Relaxed structures from a DFT study of a vacancy of Al next to interstitial H in Al2O3 (R-3c)

They can include metastable forms and reference structures, such as a clean host or a free molecule. Learned potentials proposed many of the starting structures, and made any amorphous part.

A periodic cell (Al75HO114, charge -1, net moment 1 μB), relaxed in DD-r2SCAN (32.2% exact exchange):
190
Lattice="4.7188 10.8976 -4.2966 7.0782 -9.5354 -4.2966 -11.797 -1.3622 -4.2966" pbc="T T T"
O -0.717 -1.472 -11.813
O 1.638 0.105 -11.814
O -0.911 1.362 -11.817
Al -0.001 -0.005 -10.98
Al 0.001 -2.727 -10.502
Al -2.358 1.362 -10.499
Al 2.34 1.379 -10.506
O -1.632 -5.339 -9.674
O -3.803 -4.088 -9.684
O 0.917 -4.088 -9.664
O -1.633 -2.835 -9.675
O 3.08 -2.831 -9.661
O 0.727 -1.254 -9.667
O -3.996 -1.248 -9.682
O 5.447 -1.247 -9.694
O -1.44 -0.004 -9.677
O 3.256 0.006 -9.655
O -3.997 1.256 -9.677
O 0.719 1.25 -9.668
O -1.637 2.833 -9.665
O 3.084 2.833 -9.668
O -3.805 4.09 -9.664
O 0.911 4.068 -9.682
O -1.637 5.335 -9.666
O 5.434 1.254 -9.645
Al -2.304 6.872 -8.882
Al -4.722 -5.438 -8.83
Al -0.007 -5.45 -8.825
Al -2.366 -1.37 -8.83
Al 2.35 -1.365 -8.817
Al 7.084 -1.369 -8.833
Al -4.712 2.721 -8.831
Al 0.002 2.729 -8.832
Al 4.712 2.733 -8.823
Al -4.719 -8.17 -8.36
Al 2.354 -4.09 -8.353
Al -0.003 -0.001 -8.358
Al 9.447 -0.003 -8.37
Al -2.356 4.105 -8.359
Al 2.361 4.111 -8.367
Al -4.711 8.167 -8.369
Al -2.375 -4.078 -8.341
Al -4.717 -0.019 -8.343
Al 4.724 0.009 -8.331
H -0.228 7.454 -7.662
O -3.265 -5.485 -7.57
O -3.055 -0.079 -7.569
O -0.922 -9.539 -7.512
O -3.083 -8.288 -7.523
O -5.448 -6.712 -7.525
O -0.718 -6.709 -7.518
O 1.445 -5.455 -7.52
O -5.441 -4.207 -7.537
O -0.723 -4.201 -7.52
O 3.993 -4.199 -7.522
O -3.074 -2.605 -7.538
O 1.636 -2.616 -7.518
O 6.348 -2.612 -7.525
O -5.646 -1.36 -7.535
O -0.9 -1.36 -7.524
O 3.807 -1.362 -7.525
O 8.523 -1.361 -7.525
O 1.636 -0.109 -7.52
O 6.356 -0.111 -7.522
O -5.436 1.474 -7.52
O -0.717 1.474 -7.521
O 3.994 1.474 -7.513
O 8.715 1.471 -7.526
O -3.269 2.737 -7.521
O 1.449 2.726 -7.521
O 6.167 2.726 -7.52
O -5.438 3.978 -7.517
O -0.722 3.971 -7.513
O 3.999 3.972 -7.517
O 8.718 3.979 -7.516
O 1.629 5.537 -7.506
O -7.794 5.557 -7.513
O -3.06 5.577 -7.509
O -5.626 6.812 -7.516
O -0.893 6.764 -7.504
O -3.074 8.063 -7.512
Al -7.076 -6.805 -6.679
Al -2.361 -6.801 -6.684
Al 2.352 -6.804 -6.677
Al -0.007 -2.726 -6.674
Al 4.716 -2.727 -6.674
Al 9.441 -2.723 -6.678
Al -7.074 1.358 -6.683
Al -2.359 1.364 -6.692
Al 2.358 1.366 -6.682
Al 7.082 1.364 -6.676
Al -4.713 5.45 -6.686
Al 4.719 5.45 -6.682
Al 0.036 5.398 -6.648
Al -2.447 9.526 -6.63
Al -4.719 -2.726 -6.489
Al 2.381 -9.5 -6.164
Al -4.715 -5.449 -6.23
Al -0.023 -5.443 -6.191
Al 4.717 -5.45 -6.205
Al -7.08 -1.365 -6.227
Al -2.357 -1.364 -6.229
Al 2.358 -1.361 -6.198
Al 7.079 -1.361 -6.203
Al -9.439 2.725 -6.202
Al -4.718 2.726 -6.208
Al -0.001 2.708 -6.209
Al 4.719 2.727 -6.203
Al -2.375 6.8 -6.199
Al 2.371 6.829 -6.228
Al 7.081 6.817 -6.203
O -3.967 -4.054 -5.476
O -6.251 -2.716 -5.459
O -3.951 -1.395 -5.484
O 3.088 -8.047 -5.36
O 0.914 -6.81 -5.37
O 5.628 -6.813 -5.373
O -1.65 -5.553 -5.364
O 3.081 -5.556 -5.369
O 7.793 -5.564 -5.38
O -8.717 -3.973 -5.369
O 0.728 -3.98 -5.374
O 5.439 -3.98 -5.381
O -1.439 -2.72 -5.372
O 3.272 -2.727 -5.379
O -8.729 -1.466 -5.379
O 0.727 -1.474 -5.37
O 5.438 -1.473 -5.385
O -6.353 0.115 -5.372
O -1.627 0.121 -5.381
O 3.084 0.117 -5.38
O -8.526 1.361 -5.368
O -3.799 1.374 -5.375
O 0.914 1.358 -5.371
O 5.631 1.366 -5.378
O -6.352 2.615 -5.367
O -1.635 2.617 -5.371
O 3.081 2.618 -5.37
O -3.994 4.2 -5.372
O 0.721 4.178 -5.358
O 5.445 4.196 -5.368
O -1.446 5.444 -5.367
O 3.275 5.449 -5.364
O 0.72 6.684 -5.36
O 5.45 6.699 -5.359
O 0.893 9.535 -5.381
O 3.091 8.287 -5.341
Al -4.664 -0.069 -4.613
Al 4.728 -8.174 -4.527
Al 2.359 -4.079 -4.531
Al -2.491 -4.009 -4.526
Al -9.445 -0.005 -4.54
Al -0.003 -0.009 -4.535
Al 4.728 -0.002 -4.531
Al -2.36 4.082 -4.532
Al 2.365 4.089 -4.53
Al 4.721 8.172 -4.531
Al -0.025 -2.746 -4.055
Al -7.074 1.352 -4.067
Al -2.364 1.354 -4.064
Al 2.358 1.36 -4.06
Al 4.72 5.45 -4.06
Al 2.362 -6.804 -4.05
Al 4.733 -2.714 -4.045
Al -0.001 5.45 -4.046
O 3.958 -1.243 -3.267
O 1.643 -5.341 -3.216
O -0.886 -4.106 -3.21
O 3.804 -4.083 -3.222
O -3.028 -2.875 -3.17
O 1.63 -2.837 -3.224
O -0.723 -1.25 -3.224
O -5.548 -1.084 -3.206
O -3.287 -0.005 -3.226
O 1.437 0.003 -3.226
O -5.452 1.218 -3.21
O -0.73 1.253 -3.224
O 3.987 1.262 -3.225
O -3.091 2.83 -3.222
O 1.636 2.833 -3.221
O -0.918 4.083 -3.222
O 3.809 4.085 -3.22
O 1.638 5.336 -3.22
Al -2.388 -1.402 -2.429
Al 2.354 -1.361 -2.396
Al -0.001 2.72 -2.387
Al -0.017 -0.01 -1.914
O 0.909 -1.364 -1.075
O -1.649 -0.11 -1.077
O 0.714 1.467 -1.076

A periodic cell (Al75HO114, charge -2), relaxed in DD-r2SCAN (32.2% exact exchange):
190
Lattice="4.7188 10.8976 -4.2966 7.0782 -9.5354 -4.2966 -11.797 -1.3622 -4.2966" pbc="T T T"
O -0.716 -1.472 -11.809
O 1.637 0.104 -11.818
O -0.913 1.361 -11.817
Al 0.003 -0.001 -10.981
Al 0.003 -2.725 -10.502
Al -2.359 1.359 -10.504
Al 2.368 1.361 -10.509
O -1.633 -5.338 -9.673
O -3.804 -4.089 -9.684
O 0.915 -4.088 -9.664
O -1.631 -2.835 -9.675
O 3.075 -2.836 -9.66
O 0.729 -1.254 -9.668
O 5.441 -1.261 -9.663
O -3.997 -1.25 -9.681
O -1.437 -0.004 -9.677
O 3.271 -0.003 -9.669
O 0.727 1.249 -9.67
O -3.997 1.256 -9.674
O -1.636 2.831 -9.665
O 3.082 2.835 -9.667
O -3.804 4.087 -9.661
O 0.909 4.067 -9.684
O -1.638 5.335 -9.663
O 5.427 1.266 -9.627
Al -2.302 6.878 -8.875
Al -0.006 -5.451 -8.82
Al -4.723 -5.44 -8.832
Al -2.366 -1.37 -8.83
Al 2.36 -1.357 -8.827
Al 7.085 -1.359 -8.842
Al -4.713 2.718 -8.821
Al 0.005 2.726 -8.835
Al 4.714 2.732 -8.823
Al -4.722 -8.175 -8.361
Al 2.353 -4.086 -8.351
Al -0.003 0 -8.36
Al 4.721 0.008 -8.366
Al 9.443 -0.004 -8.372
Al -2.357 4.104 -8.355
Al 2.363 4.112 -8.369
Al -4.705 8.17 -8.364
Al -2.376 -4.08 -8.341
Al -4.718 -0.021 -8.339
O -3.266 -5.489 -7.572
O -3.053 -0.083 -7.574
H -0.347 7.581 -7.595
O -0.93 -9.527 -7.518
O -3.089 -8.288 -7.524
O -5.451 -6.715 -7.525
O -0.721 -6.702 -7.517
O 1.442 -5.437 -7.513
O -5.441 -4.212 -7.542
O -0.726 -4.197 -7.519
O 3.994 -4.194 -7.523
O -3.073 -2.608 -7.543
O 1.634 -2.611 -7.518
O 6.352 -2.616 -7.519
O -5.65 -1.362 -7.539
O -0.899 -1.36 -7.526
O 3.803 -1.36 -7.522
O 8.526 -1.365 -7.519
O 1.635 -0.106 -7.521
O 6.354 -0.112 -7.518
O -5.439 1.471 -7.518
O -0.719 1.477 -7.523
O 3.99 1.472 -7.511
O 8.718 1.472 -7.517
O -3.269 2.732 -7.517
O 1.448 2.728 -7.522
O 6.166 2.728 -7.51
O -5.438 3.973 -7.515
O -0.72 3.981 -7.515
O 3.997 3.97 -7.513
O 8.716 3.978 -7.518
O 1.633 5.537 -7.508
O -7.792 5.554 -7.509
O -3.063 5.571 -7.506
O -5.624 6.81 -7.515
O -0.905 6.788 -7.492
O -3.074 8.061 -7.518
Al -7.077 -6.808 -6.678
Al -2.361 -6.807 -6.685
Al 2.352 -6.806 -6.681
Al -0.007 -2.724 -6.672
Al 4.716 -2.723 -6.678
Al 9.441 -2.722 -6.677
Al -7.076 1.355 -6.671
Al -2.368 1.356 -6.681
Al 2.358 1.366 -6.684
Al 7.079 1.361 -6.679
Al -4.712 5.441 -6.684
Al 0.037 5.421 -6.656
Al 4.728 5.444 -6.68
Al -2.332 9.544 -6.711
Al -4.721 -2.728 -6.487
Al 2.33 -9.541 -6.231
Al -4.717 -5.452 -6.232
Al 4.715 -5.451 -6.209
Al -0.023 -5.442 -6.188
Al -7.08 -1.363 -6.226
Al -2.361 -1.364 -6.228
Al 2.358 -1.361 -6.204
Al 7.078 -1.362 -6.21
Al -9.44 2.724 -6.203
Al -4.715 2.7 -6.187
Al -0.005 2.714 -6.211
Al 4.719 2.723 -6.205
Al -2.379 6.813 -6.195
Al 2.384 6.833 -6.229
Al 7.083 6.816 -6.201
O -3.967 -4.06 -5.482
O -6.261 -2.73 -5.484
O -3.95 -1.406 -5.497
O 3.075 -8.062 -5.365
O 0.907 -6.796 -5.352
O 5.626 -6.816 -5.374
O -1.652 -5.551 -5.364
O 3.083 -5.555 -5.369
O 7.79 -5.564 -5.383
O -8.718 -3.975 -5.369
O 0.729 -3.976 -5.372
O 5.438 -3.982 -5.381
O -1.437 -2.721 -5.373
O 3.271 -2.729 -5.379
O -8.731 -1.466 -5.381
O 0.728 -1.471 -5.37
O 5.437 -1.475 -5.385
O -6.367 0.114 -5.373
O -1.622 0.116 -5.388
O 3.081 0.118 -5.38
O -3.806 1.347 -5.365
O -8.53 1.367 -5.371
O 0.913 1.361 -5.373
O 5.63 1.365 -5.376
O -6.359 2.621 -5.372
O -1.638 2.618 -5.375
O 3.08 2.619 -5.37
O -3.997 4.194 -5.368
O 0.722 4.183 -5.361
O 5.445 4.193 -5.365
O -1.447 5.446 -5.367
O 3.278 5.448 -5.362
O 0.726 6.686 -5.361
O 5.456 6.696 -5.354
O 0.916 9.539 -5.357
O 3.103 8.282 -5.332
Al 4.711 -8.182 -4.539
Al 2.358 -4.081 -4.529
Al -2.498 -4.005 -4.524
Al -4.724 -0.183 -4.516
Al -9.437 0.003 -4.537
Al -0.008 -0.006 -4.533
Al 4.726 -0.003 -4.532
Al -2.359 4.081 -4.533
Al 2.364 4.09 -4.531
Al 4.727 8.172 -4.528
Al 2.36 -6.814 -4.059
Al -0.027 -2.746 -4.051
Al -2.393 1.344 -4.069
Al -7.048 1.351 -4.051
Al 2.356 1.361 -4.062
Al 4.722 5.447 -4.056
Al -0.001 5.454 -4.052
Al 4.732 -2.713 -4.047
O 3.952 -1.243 -3.273
O 1.651 -5.343 -3.213
O -0.867 -4.116 -3.207
O 3.806 -4.083 -3.221
O -2.986 -2.881 -3.167
O 1.632 -2.838 -3.222
O -5.483 -1.154 -3.168
O -0.72 -1.25 -3.22
O -3.269 -0.004 -3.22
O 1.437 0.005 -3.226
O -5.446 1.301 -3.205
O -0.735 1.254 -3.229
O 3.984 1.262 -3.228
O -3.082 2.84 -3.221
O 1.633 2.833 -3.225
O -0.914 4.087 -3.224
O 3.807 4.083 -3.221
O 1.638 5.336 -3.221
Al -2.399 -1.399 -2.422
Al 2.354 -1.361 -2.393
Al -0.006 2.717 -2.391
Al -0.018 -0.011 -1.915
O 0.912 -1.364 -1.075
O -1.638 -0.109 -1.07
O 0.716 1.468 -1.078

A periodic cell (Al75HO114, net moment 2 μB), relaxed in r2SCAN:
190
Lattice="4.7594 10.9914 -4.332 7.1392 -9.6175 -4.332 -11.8986 -1.3739 -4.332" pbc="T T T"
O -0.731 -1.483 -11.914
O 1.651 0.112 -11.912
O -0.923 1.372 -11.913
Al -0.001 -0.002 -11.071
Al -0.001 -2.749 -10.587
Al -2.381 1.372 -10.587
Al 2.377 1.375 -10.585
O 3.101 -2.851 -9.754
O 0.723 1.261 -9.753
O -1.655 2.857 -9.758
O -3.84 4.12 -9.754
O 0.923 4.121 -9.757
O -1.653 5.385 -9.758
O -1.641 -5.383 -9.725
O -3.834 -4.124 -9.747
O 0.923 -4.121 -9.747
O -1.652 -2.857 -9.748
O -4.033 -1.262 -9.743
O 0.725 -1.263 -9.746
O 5.486 -1.255 -9.746
O -1.462 -0.002 -9.746
O 3.299 0.003 -9.746
O -4.031 1.264 -9.744
O 5.486 1.267 -9.747
O 3.11 2.859 -9.75
Al -4.755 -5.496 -8.909
Al 0.008 -5.494 -8.903
Al -2.381 -1.375 -8.903
Al 2.376 -1.374 -8.906
Al 7.117 -1.403 -8.861
Al -4.761 2.751 -8.903
Al -0.006 2.752 -8.915
Al 4.757 2.751 -8.902
Al -2.38 6.865 -8.912
Al -4.762 -8.243 -8.411
Al -2.374 -4.125 -8.424
Al 2.391 -4.123 -8.429
Al -4.761 0.002 -8.417
Al -0.003 -0.001 -8.423
Al 4.752 0.004 -8.422
Al 9.513 -0.003 -8.418
Al -2.379 4.123 -8.426
Al 2.372 4.12 -8.418
Al -4.758 8.246 -8.423
O -0.921 -9.615 -7.58
O -3.109 -8.354 -7.583
O -5.491 -6.758 -7.586
O -0.723 -6.759 -7.578
O -3.301 -5.497 -7.583
O 1.466 -5.495 -7.581
O -5.488 -4.234 -7.585
O -0.725 -4.231 -7.575
O 4.049 -4.233 -7.589
O -3.108 -2.638 -7.581
O 1.654 -2.64 -7.581
O 6.371 -2.517 -7.556
O -5.68 -1.37 -7.573
O -0.923 -1.377 -7.577
O 3.828 -1.367 -7.579
O 8.598 -1.375 -7.589
O -3.111 -0.112 -7.576
O 1.646 -0.113 -7.58
O 6.401 -0.087 -7.578
O -5.487 1.486 -7.577
O -0.736 1.477 -7.584
O 4.028 1.487 -7.578
O 8.788 1.486 -7.577
O -3.303 2.749 -7.581
O 1.461 2.725 -7.612
O 6.215 2.751 -7.578
O -5.491 4.011 -7.582
O -0.734 3.996 -7.608
O 4.03 4.01 -7.582
O 8.788 4.01 -7.585
O -7.86 5.614 -7.579
O -3.131 5.613 -7.616
O 1.659 5.615 -7.596
O -5.681 6.875 -7.583
O -0.916 6.87 -7.587
O -3.108 8.14 -7.585
Al -7.142 -6.871 -6.743
Al -2.376 -6.87 -6.74
Al 2.386 -6.872 -6.745
Al -4.759 -2.75 -6.743
Al 0.005 -2.749 -6.743
Al 4.755 -2.746 -6.748
Al 9.513 -2.741 -6.746
Al -7.136 1.373 -6.735
Al -2.382 1.376 -6.737
Al 2.377 1.375 -6.738
Al 7.137 1.385 -6.731
Al -4.762 5.497 -6.744
Al -0.026 5.459 -6.66
Al 4.779 5.481 -6.739
Al -2.379 9.623 -6.738
Al -4.761 -5.498 -6.259
Al 0.006 -5.497 -6.258
Al -7.14 -1.372 -6.253
Al -2.379 -1.373 -6.253
Al 2.379 -1.371 -6.257
Al -0.005 2.736 -6.278
Al -9.506 2.757 -6.254
Al -4.756 2.754 -6.253
Al -2.388 6.886 -6.271
Al 2.468 6.86 -6.302
Al 7.141 6.873 -6.255
Al 2.379 -9.623 -6.248
Al 4.738 -5.501 -6.241
Al 7.133 -1.375 -6.233
Al 4.743 2.748 -6.245
O 0.765 6.88 -5.572
O 0.771 4.201 -5.537
O -1.524 5.492 -5.531
O 3.111 -8.133 -5.415
O 0.925 -6.87 -5.414
O 5.684 -6.873 -5.412
O -1.645 -5.612 -5.424
O 3.103 -5.605 -5.412
O 7.869 -5.609 -5.422
O -8.79 -4.005 -5.421
O -4.032 -4.009 -5.423
O 0.73 -4.009 -5.416
O 5.496 -4.013 -5.431
O -1.468 -2.751 -5.403
O -6.219 -2.749 -5.418
O 3.303 -2.749 -5.418
O -8.79 -1.482 -5.414
O -4.027 -1.488 -5.406
O 0.726 -1.487 -5.415
O 5.483 -1.477 -5.389
O -6.407 0.111 -5.411
O -1.652 0.113 -5.412
O 3.106 0.114 -5.413
O -8.595 1.374 -5.413
O -3.836 1.378 -5.41
O 0.917 1.369 -5.422
O 5.678 1.379 -5.407
O -6.405 2.636 -5.41
O -1.646 2.643 -5.412
O 3.095 2.647 -5.409
O -4.028 4.238 -5.417
O 5.489 4.232 -5.416
O 3.308 5.498 -5.419
O 5.492 6.758 -5.418
O 3.125 8.356 -5.425
O 0.918 9.611 -5.403
Al 4.759 -8.245 -4.57
Al -2.387 -4.147 -4.595
Al 2.379 -4.117 -4.572
Al -9.514 0.001 -4.569
Al -4.756 0.001 -4.568
Al 0 0.003 -4.575
Al 4.752 0.008 -4.566
Al -2.336 4.178 -4.612
Al 2.289 4.166 -4.58
Al 4.766 8.244 -4.57
Al 2.378 -6.872 -4.092
Al -4.777 -2.754 -4.095
Al 0.003 -2.744 -4.096
Al 4.76 -2.74 -4.091
Al -7.136 1.375 -4.088
Al -2.378 1.389 -4.089
Al 2.38 1.391 -4.096
Al 4.749 5.492 -4.088
O 1.656 -5.384 -3.251
O -0.904 -4.127 -3.26
O 3.84 -4.12 -3.255
O 1.651 -2.857 -3.252
O 1.457 0.003 -3.25
H -0.357 4.877 -3.33
O -3.12 -2.858 -3.234
O -5.487 -1.262 -3.247
O -0.733 -1.265 -3.248
O 4.028 -1.259 -3.245
O -3.299 0.003 -3.244
O -5.484 1.263 -3.248
O -0.728 1.262 -3.243
O 4.029 1.265 -3.246
O -3.088 2.873 -3.24
O 1.642 2.86 -3.249
O -0.916 4.083 -3.233
O 3.85 4.12 -3.245
O 1.763 5.381 -3.239
Al -2.38 -1.361 -2.39
Al 2.38 -1.37 -2.409
Al 0.031 2.707 -2.377
Al 0.001 -0.012 -1.925
O 0.924 -1.374 -1.084
O -1.651 -0.112 -1.08
O 0.731 1.476 -1.077

A periodic cell (Al75HO114, charge -1, net moment 1 μB), relaxed in r2SCAN:
190
Lattice="4.7594 10.9914 -4.332 7.1392 -9.6175 -4.332 -11.8986 -1.3739 -4.332" pbc="T T T"
O -0.722 -1.485 -11.908
O 1.652 0.107 -11.914
O -0.921 1.374 -11.914
Al 0.001 -0.001 -11.073
Al 0.003 -2.749 -10.586
Al -2.379 1.372 -10.586
Al 2.378 1.379 -10.591
O -1.649 -5.385 -9.751
O -3.837 -4.123 -9.761
O -1.646 -2.859 -9.755
O -4.031 -1.26 -9.761
O 5.495 -1.267 -9.762
O -1.451 -0.003 -9.756
O -4.032 1.267 -9.755
O 0.917 4.107 -9.76
O 0.923 -4.124 -9.744
O 3.103 -2.859 -9.741
O 0.735 -1.264 -9.747
O 3.3 -0.001 -9.749
O 0.731 1.26 -9.748
O 5.482 1.27 -9.72
O -1.651 2.858 -9.745
O 3.109 2.86 -9.748
O -3.838 4.124 -9.742
O -1.652 5.383 -9.742
Al -4.764 -5.485 -8.908
Al -0.006 -5.497 -8.898
Al -2.386 -1.38 -8.907
Al 2.377 -1.371 -8.899
Al 7.146 -1.374 -8.91
Al -4.755 2.743 -8.9
Al 0.004 2.749 -8.908
Al 4.754 2.755 -8.899
Al -2.338 6.921 -8.943
Al -4.762 -8.243 -8.426
Al -2.392 -4.113 -8.412
Al 2.374 -4.123 -8.419
Al -4.758 -0.016 -8.411
Al -0.002 -0.001 -8.426
Al 4.762 0.008 -8.421
Al 9.526 -0.003 -8.431
Al -2.378 4.135 -8.422
Al 2.381 4.143 -8.433
Al -4.751 8.241 -8.43
H -0.324 7.6 -7.676
O -0.934 -9.613 -7.579
O -3.113 -8.358 -7.584
O -5.497 -6.768 -7.585
O -0.728 -6.762 -7.58
O -3.296 -5.524 -7.621
O 1.456 -5.494 -7.578
O -5.488 -4.242 -7.596
O -0.73 -4.235 -7.581
O 4.028 -4.233 -7.583
O -3.101 -2.631 -7.602
O 1.65 -2.636 -7.579
O 6.406 -2.636 -7.585
O -5.695 -1.373 -7.597
O -0.909 -1.373 -7.587
O 3.839 -1.372 -7.587
O 8.597 -1.375 -7.584
O -3.082 -0.084 -7.632
O 1.652 -0.109 -7.583
O 6.41 -0.112 -7.584
O -5.486 1.485 -7.581
O -0.725 1.488 -7.584
O 4.027 1.487 -7.577
O 8.792 1.485 -7.583
O -3.299 2.755 -7.58
O 1.46 2.751 -7.583
O 6.218 2.75 -7.578
O -5.485 4.009 -7.578
O -0.728 4.01 -7.577
O 4.031 4.008 -7.577
O 8.79 4.012 -7.58
O -7.861 5.603 -7.574
O -3.089 5.62 -7.571
O 1.644 5.593 -7.573
O -0.914 6.827 -7.562
O -5.673 6.869 -7.578
O -3.097 8.129 -7.582
Al -7.142 -6.868 -6.737
Al -2.381 -6.865 -6.741
Al 2.376 -6.864 -6.734
Al -0.005 -2.749 -6.733
Al 4.757 -2.747 -6.735
Al 9.522 -2.746 -6.736
Al -7.137 1.373 -6.736
Al -2.384 1.37 -6.743
Al 2.379 1.378 -6.741
Al 7.141 1.374 -6.736
Al -4.755 5.49 -6.741
Al 0.035 5.452 -6.708
Al 4.762 5.493 -6.737
Al -2.394 9.619 -6.74
Al -4.755 -2.744 -6.575
Al 2.377 -9.611 -6.252
Al -4.766 -5.505 -6.28
Al 4.757 -5.497 -6.256
Al -7.145 -1.362 -6.277
Al -2.376 -1.373 -6.279
Al 2.378 -1.373 -6.252
Al 7.139 -1.373 -6.255
Al -9.521 2.748 -6.252
Al -0.004 2.733 -6.259
Al 4.76 2.748 -6.254
Al 2.396 6.884 -6.262
Al 7.141 6.874 -6.253
Al -0.02 -5.49 -6.241
Al -4.755 2.733 -6.245
Al -2.4 6.863 -6.241
O -3.997 -4.082 -5.524
O -6.308 -2.756 -5.522
O -3.989 -1.417 -5.54
O 3.107 -8.128 -5.41
O 0.918 -6.862 -5.406
O 5.676 -6.872 -5.417
O -1.665 -5.598 -5.407
O 3.108 -5.604 -5.413
O 7.86 -5.609 -5.422
O -8.793 -4.009 -5.413
O 0.733 -4.011 -5.416
O 5.485 -4.014 -5.424
O -1.452 -2.744 -5.417
O 3.3 -2.75 -5.421
O -8.802 -1.478 -5.423
O 0.732 -1.485 -5.415
O 5.485 -1.487 -5.428
O -6.416 0.115 -5.417
O -1.639 0.118 -5.428
O 3.11 0.116 -5.422
O -8.601 1.376 -5.415
O -3.839 1.364 -5.411
O 0.923 1.372 -5.416
O 5.679 1.377 -5.422
O -6.411 2.639 -5.415
O -1.652 2.638 -5.417
O 3.107 2.64 -5.415
O -4.03 4.232 -5.414
O 0.728 4.218 -5.406
O 5.49 4.232 -5.411
O -1.458 5.491 -5.411
O 3.303 5.495 -5.409
O 0.728 6.747 -5.411
O 5.496 6.756 -5.404
O 3.123 8.355 -5.383
O 0.919 9.617 -5.413
Al 4.759 -8.247 -4.573
Al -2.493 -4.055 -4.567
Al 2.379 -4.116 -4.57
Al -4.739 -0.127 -4.596
Al -9.523 0.001 -4.577
Al -0.005 -0.005 -4.574
Al 4.768 -0.001 -4.575
Al -2.381 4.116 -4.572
Al 2.384 4.122 -4.569
Al 4.766 8.243 -4.568
Al 2.38 -6.868 -4.086
Al -0.02 -2.761 -4.089
Al 4.772 -2.741 -4.081
Al -7.125 1.364 -4.092
Al -2.399 1.362 -4.099
Al 2.377 1.372 -4.093
Al -0.002 5.498 -4.079
Al 4.762 5.495 -4.088
O 3.998 -1.257 -3.286
O -3.303 -0.005 -3.25
O 1.452 0.003 -3.251
O -0.737 1.264 -3.253
O 4.021 1.272 -3.253
O 1.657 -5.386 -3.243
O -0.896 -4.136 -3.239
O 3.837 -4.119 -3.248
O -3.018 -2.893 -3.2
O 1.645 -2.861 -3.25
O -0.727 -1.26 -3.247
O -5.55 -1.133 -3.223
O -5.497 1.279 -3.238
O -3.112 2.86 -3.248
O 1.649 2.858 -3.25
O -0.924 4.12 -3.249
O 3.839 4.121 -3.248
O 1.651 5.383 -3.249
Al -2.403 -1.392 -2.431
Al 2.373 -1.373 -2.413
Al -0.004 2.742 -2.41
Al -0.012 -0.006 -1.928
O 0.92 -1.375 -1.083
O -1.655 -0.111 -1.082
O 0.723 1.483 -1.086
